Relaxed structures: Fm-3m NdSb(100) on Fm-3m TiN(100)

4 cells of NdSb(100) on 9 of TiN(100), with [01-1] along [011]; the film is strained by −0.6% and −0.6% in the plane and +0.3% along its normal. The learned potential PET-MAD placed the film on the substrate, for up to three pairs of terminations. DFT then relaxed up to 6 Å on each side of the interface, with the rest of the substrate held and the rest of the film rigid, and the same atoms of each slab alone.

The interface (54 N, 16 Nd, 16 Sb and 54 Ti atoms), relaxed in r2SCAN+rVV10:
140
Lattice="8.9787 0 0 0 8.9787 0 0 0 38.4" pbc="T T F"
N 0.001 0 7.494
N 2.994 0 7.494
N 5.987 0 7.494
N 0.001 2.993 7.494
N 2.994 2.993 7.494
N 5.987 2.993 7.494
N 0.001 5.985 7.494
N 2.994 5.985 7.494
N 5.987 5.985 7.494
Ti 1.496 1.494 7.676
Ti 4.489 1.494 7.676
Ti 7.482 1.494 7.676
Ti 1.496 4.487 7.676
Ti 4.489 4.487 7.676
Ti 7.482 4.487 7.676
Ti 1.496 7.48 7.676
Ti 4.489 7.48 7.676
Ti 7.482 7.48 7.676
N 1.496 1.495 9.657
N 4.489 1.495 9.657
N 7.482 1.495 9.657
Ti 2.991 2.991 9.677
Ti 5.984 2.991 9.677
Ti 8.976 2.991 9.677
N 1.496 4.488 9.657
N 4.489 4.488 9.657
N 7.482 4.488 9.657
Ti 2.991 5.984 9.677
Ti 5.984 5.984 9.677
Ti 8.976 5.984 9.677
N 1.496 7.481 9.657
N 4.489 7.481 9.657
N 7.482 7.481 9.657
Ti 2.991 8.977 9.677
Ti 5.984 8.977 9.677
Ti 8.976 8.977 9.677
Ti 1.494 1.496 11.757
Ti 4.487 1.496 11.757
Ti 7.48 1.496 11.757
N -0.001 2.992 11.787
N 2.992 2.992 11.787
N 5.985 2.992 11.787
Ti 1.494 4.489 11.757
Ti 4.487 4.489 11.757
Ti 7.48 4.489 11.757
N -0.001 5.984 11.787
N 2.992 5.984 11.787
N 5.985 5.984 11.787
Ti 1.494 7.482 11.757
Ti 4.487 7.482 11.757
Ti 7.48 7.482 11.757
N -0.001 8.977 11.787
N 2.992 8.977 11.787
N 5.985 8.977 11.787
N 1.495 1.497 13.846
N 1.495 4.487 13.847
N 1.495 7.482 13.809
N 4.489 7.481 13.847
N 7.479 7.481 13.847
Ti 5.984 0 13.896
N 4.492 1.5 13.879
N 7.476 1.5 13.88
Ti 2.992 2.992 13.896
Ti 5.984 2.991 13.903
Ti 8.977 2.992 13.895
N 4.492 4.484 13.88
N 7.476 4.484 13.88
Ti -0.001 5.985 13.875
Ti 2.991 5.985 13.875
Ti 5.984 5.984 13.896
Ti 2.991 8.978 13.874
Ti 8.977 8.977 13.874
Ti 1.495 1.541 15.945
Ti 1.494 4.445 15.947
Ti 1.494 7.479 15.867
Ti 4.533 7.48 15.946
Ti 7.436 7.48 15.946
N 2.998 0.006 15.964
N 5.984 0.018 16.03
N 8.97 0.006 15.964
Ti 4.508 1.516 16.014
Ti 7.46 1.516 16.015
N 3.01 2.992 16.03
N 8.958 2.992 16.03
Ti 4.508 4.468 16.017
Ti 7.461 4.469 16.018
N 2.999 5.978 15.965
N 5.984 5.965 16.03
N 8.97 5.978 15.965
N 5.984 2.992 16.084
Ti 0.038 6.025 17.93
Ti 2.952 6.025 17.929
N 1.495 7.482 17.918
Ti 0.038 8.939 17.927
Ti 2.952 8.939 17.927
N 1.495 1.458 18.022
N 1.495 4.525 18.023
N 4.451 7.481 18.023
N 7.518 7.481 18.023
Ti 0.035 2.99 18.07
Ti 2.954 2.99 18.069
Ti 5.984 6.022 18.071
Ti 5.984 8.94 18.068
N 4.45 1.457 18.238
N 7.519 1.456 18.238
Ti 5.984 2.99 18.223
N 4.449 4.526 18.243
N 7.519 4.526 18.244
Sb 1.492 7.463 20.825
Sb 1.493 2.976 20.928
Sb 5.982 7.465 20.928
Nd 3.79 0.784 21.085
Nd 8.174 0.784 21.084
Sb 5.982 2.974 21.135
Nd 3.792 5.165 21.076
Nd 8.172 5.165 21.076
Sb 3.732 0.721 24.208
Sb 8.233 0.721 24.208
Nd 1.493 2.973 24.22
Sb 3.732 5.222 24.206
Sb 8.233 5.222 24.206
Nd 1.493 7.46 24.216
Nd 5.983 7.46 24.22
Nd 5.983 2.973 24.263
Nd 3.74 0.726 27.402
Nd 8.229 0.726 27.402
Sb 1.492 2.972 27.388
Sb 5.981 2.972 27.388
Nd 3.74 5.216 27.402
Nd 8.229 5.216 27.402
Sb 1.492 7.461 27.388
Sb 5.981 7.461 27.388
Nd 1.496 2.977 30.572
Nd 5.985 2.977 30.572
Nd 1.496 7.467 30.572
Nd 5.985 7.467 30.572
Sb 3.738 0.732 30.72
Sb 8.227 0.732 30.72
Sb 3.738 5.221 30.72
Sb 8.227 5.221 30.72

The strained slab of Fm-3m NdSb(100) alone (16 Nd and 16 Sb atoms), relaxed in r2SCAN+rVV10:
32
Lattice="8.9787 0 0 0 8.9787 0 0 0 23.04" pbc="T T F"
Sb 1.496 2.971 6.695
Sb 5.985 2.971 6.695
Sb 1.496 7.461 6.695
Sb 5.985 7.461 6.695
Nd 3.741 0.727 6.875
Nd 8.23 0.727 6.875
Nd 3.741 5.216 6.875
Nd 8.23 5.216 6.875
Nd 1.498 2.966 9.942
Nd 5.987 2.966 9.942
Nd 1.498 7.455 9.942
Nd 5.987 7.455 9.942
Sb 3.742 0.721 9.988
Sb 8.232 0.721 9.988
Sb 3.742 5.21 9.988
Sb 8.232 5.21 9.988
Nd 3.746 0.714 13.167
Nd 8.236 0.714 13.167
Sb 1.498 2.959 13.153
Sb 5.988 2.959 13.153
Nd 3.746 5.203 13.167
Nd 8.236 5.203 13.167
Sb 1.498 7.449 13.153
Sb 5.988 7.449 13.153
Nd 1.502 2.965 16.336
Nd 5.992 2.965 16.336
Nd 1.502 7.454 16.336
Nd 5.992 7.454 16.336
Sb 3.745 0.719 16.485
Sb 8.234 0.719 16.485
Sb 3.745 5.209 16.485
Sb 8.234 5.209 16.485
